Relaxed crystal structures

Ba3Ga2Al3 (P63/mmc), relaxed in r2SCAN+rVV10:
{"group": "P6_3/mmc", "cell": {"a": 5.888, "c": 14.776}, "sites": [["Ba", "2a", 0, 0, 0], ["Ba", "4f", "1/3", "2/3", 0.1224], ["Ga", "4f", "1/3", "2/3", 0.6125], ["Al", "6h", 0.8388, 0.6776, 0.25]]}

BaGa2 (P6/mmm), relaxed in r2SCAN+rVV10:
{"group": "P6/mmm", "cell": {"a": 4.39, "c": 5.102}, "sites": [["Ba", "1a", 0, 0, 0], ["Ga", "2d", "1/3", "2/3", 0.5]]}

BaAl4 (I4/mmm), relaxed in r2SCAN+rVV10:
{"group": "I4/mmm", "cell": {"a": 4.557, "c": 11.285}, "sites": [["Ba", "2a", 0, 0, 0], ["Al", "4d", 0, 0.5, 0.25], ["Al", "4e", 0, 0, 0.3807]]}

BaGaSi (P-6m2), relaxed in r2SCAN+rVV10:
{"group": "P-6m2", "cell": {"a": 4.221, "c": 5.13}, "sites": [["Ba", "1a", 0, 0, 0], ["Ga", "1d", "1/3", "2/3", 0.5], ["Si", "1f", "2/3", "1/3", 0.5]]}

Ag2GaAl2 (I4/mmm), relaxed in r2SCAN+rVV10:
{"group": "I4/mmm", "cell": {"a": 2.855, "c": 20.212}, "sites": [["Ga", "2a", 0, 0, 0], ["Al", "4e", 0, 0, 0.3979], ["Ag", "4e", 0, 0, 0.1968]]}

Ga3Al (Cm), relaxed in r2SCAN+rVV10:
{"group": "Cm", "cell": {"a": 7.644, "b": 4.41, "c": 4.531, "beta": 89.75}, "sites": [["Al", "2a", 0.157, 0, 0.082], ["Ga", "2a", 0.3444, 0, 0.5841], ["Ga", "2a", 0.6547, 0, 0.4183], ["Ga", "2a", 0.8438, 0, 0.9197]]}

Ga7Al (Pm), relaxed in r2SCAN+rVV10:
{"group": "Pm", "cell": {"a": 7.61, "b": 4.419, "c": 4.524, "beta": 89.79}, "sites": [["Al", "1a", 0.157, 0, 0.082], ["Ga", "1a", 0.345, 0, 0.5839], ["Ga", "1a", 0.6542, 0, 0.4108], ["Ga", "1a", 0.8431, 0, 0.9114], ["Ga", "1b", 0.655, 0.5, 0.0784], ["Ga", "1b", 0.8432, 0.5, 0.578], ["Ga", "1b", 0.1559, 0.5, 0.417], ["Ga", "1b", 0.3445, 0.5, 0.9174]]}

ZnGa6Al (Pm), relaxed in r2SCAN+rVV10:
{"group": "Pm", "cell": {"a": 7.752, "b": 4.203, "c": 4.581, "beta": 89.85}, "sites": [["Al", "1a", 0.157, 0, 0.082], ["Ga", "1a", 0.3517, 0, 0.5909], ["Ga", "1a", 0.6552, 0, 0.4253], ["Ga", "1a", 0.8459, 0, 0.9333], ["Zn", "1b", 0.6672, 0.5, 0.0893], ["Ga", "1b", 0.8462, 0.5, 0.5859], ["Ga", "1b", 0.156, 0.5, 0.4421], ["Ga", "1b", 0.3621, 0.5, 0.9489]]}

Zn2Ga5Al (Pm), relaxed in r2SCAN+rVV10:
{"group": "Pm", "cell": {"a": 7.854, "b": 4.137, "c": 4.513, "beta": 91.21}, "sites": [["Zn", "1a", 0.165, 0, 0.085], ["Al", "1a", 0.3548, 0, 0.5903], ["Ga", "1a", 0.6563, 0, 0.4213], ["Ga", "1a", 0.8602, 0, 0.9445], ["Zn", "1b", 0.6642, 0.5, 0.0627], ["Ga", "1b", 0.8512, 0.5, 0.5767], ["Ga", "1b", 0.1534, 0.5, 0.4392], ["Ga", "1b", 0.3535, 0.5, 0.9599]]}

CdGa6Al (Pm), relaxed in r2SCAN+rVV10:
{"group": "Pm", "cell": {"a": 7.916, "b": 4.284, "c": 4.662, "beta": 89.26}, "sites": [["Al", "1a", 0.157, 0, 0.082], ["Ga", "1a", 0.3518, 0, 0.5805], ["Ga", "1a", 0.6636, 0, 0.4637], ["Ga", "1a", 0.8521, 0, 0.9407], ["Cd", "1b", 0.6422, 0.5, 0.0907], ["Ga", "1b", 0.8544, 0.5, 0.5875], ["Ga", "1b", 0.1551, 0.5, 0.4226], ["Ga", "1b", 0.3343, 0.5, 0.9142]]}
